Relaxed point defects in TiCr2 (Fd-3m)

Each is one defect in a periodic cell, named by the atoms that it adds and removes. Nearby atoms may have rearranged, and its site needn't be the most stable one. Unless it was free, the lattice is the bulk crystal's, which may come from another functional.

In in place of one Ti atom (Cr32InTi15), relaxed in r2SCAN:
48
Lattice="-6.8229 6.8229 0 0 -6.8229 -6.8229 -6.8229 0 6.8229" pbc="T T T"
Cr -3.41 -5.11 -5.111
Cr -5.108 -3.412 -5.111
Ti -0.859 -4.249 -4.251
Ti -4.247 -0.862 -4.251
Cr -5.108 -5.11 -3.413
Cr -3.405 -3.407 -3.408
Cr -8.518 -1.698 -3.415
Cr -6.82 0 -3.386
Cr -5.109 1.711 -3.386
Ti -5.963 -2.556 -2.557
Ti -9.376 0.858 -2.557
Cr -8.518 -3.414 -1.699
Cr -1.702 -3.407 -1.705
Cr -10.234 -1.698 -1.699
Cr -3.405 -1.704 -1.705
Cr -5.107 -0.001 -1.7
Cr -6.822 1.713 -1.701
Ti -4.247 -4.25 -0.863
Ti -7.671 -0.851 -0.852
Ti -0.86 -0.862 -0.863
Ti -4.259 2.562 -0.851
Cr -6.82 -3.385 -0.001
Cr -5.107 -1.699 -0.002
Cr -10.206 0 -0.001
Cr -3.41 -0.002 -0.003
Cr -8.52 1.713 -0.003
Cr -1.724 1.711 0
Cr -6.822 3.411 -0.003
Cr -5.11 5.097 0
Ti -9.376 -2.556 0.857
In -12.788 0.856 0.855
Ti -5.965 0.856 0.855
Ti -9.376 4.267 0.853
Cr -5.109 -3.385 1.71
Cr -6.822 -1.7 1.712
Cr -8.52 -0.002 1.712
Cr -1.724 0.001 1.71
Cr -10.206 1.711 1.71
Cr -6.82 5.097 1.71
Ti -4.259 -0.85 2.561
Ti -7.671 2.562 2.561
Cr -8.525 -1.704 3.415
Cr -6.822 -0.002 3.41
Cr -10.234 3.409 3.408
Ti -9.376 0.854 4.266
Ti -12.789 4.267 4.266
Cr -5.11 0.001 5.096
Cr -6.82 1.711 5.096

In in place of one Cr atom (Cr31InTi16), relaxed in r2SCAN:
48
Lattice="-6.8229 6.8229 0 0 -6.8229 -6.8229 -6.8229 0 6.8229" pbc="T T T"
Cr -3.406 -5.11 -5.111
Cr -5.108 -3.409 -5.111
Ti -0.869 -4.265 -4.266
Ti -4.262 -0.871 -4.266
Cr -5.209 1.614 -3.465
Cr -5.108 -5.11 -3.41
Cr -3.406 -3.409 -3.41
Cr -1.705 -1.707 -3.41
Cr -8.428 -1.606 -3.351
Cr -6.819 0.001 -3.41
Ti -5.944 -2.553 -2.554
Ti -9.373 0.877 -2.554
Cr -1.704 -3.408 -1.708
Cr -3.406 -1.707 -1.708
Cr -5.104 0.005 -1.692
Cr -6.816 1.717 -1.692
Cr -8.428 -3.351 -1.607
Cr -10.174 -1.607 -1.607
Ti -4.262 -4.264 -0.872
Ti -0.862 -0.864 -0.865
Ti -7.641 -0.82 -0.821
Ti -4.273 2.548 -0.796
Cr -6.818 -3.409 0.001
Cr -5.104 -1.69 0.003
Cr -10.228 0.004 0.003
Cr -3.406 0.003 0.002
Cr -8.51 1.717 0.003
Cr -1.708 1.696 0
Cr -6.818 3.414 0.002
Cr -5.124 5.112 0
Ti -12.817 0.826 0.825
Ti -9.363 4.28 0.798
Ti -9.373 -2.553 0.875
Ti -5.951 0.87 0.869
Cr -5.209 -3.466 1.613
Cr -10.289 1.612 1.612
Cr -6.816 -1.691 1.716
Cr -8.51 0.004 1.716
Cr -1.709 0.002 1.695
Cr -6.818 5.112 1.694
Ti -4.272 -0.795 2.547
Ti -7.614 2.548 2.547
Cr -6.818 0.003 3.413
In -10.229 3.415 3.413
Ti -9.363 0.8 4.279
Ti -12.843 4.281 4.28
Cr -5.124 0.001 5.111
Cr -6.818 1.696 5.111
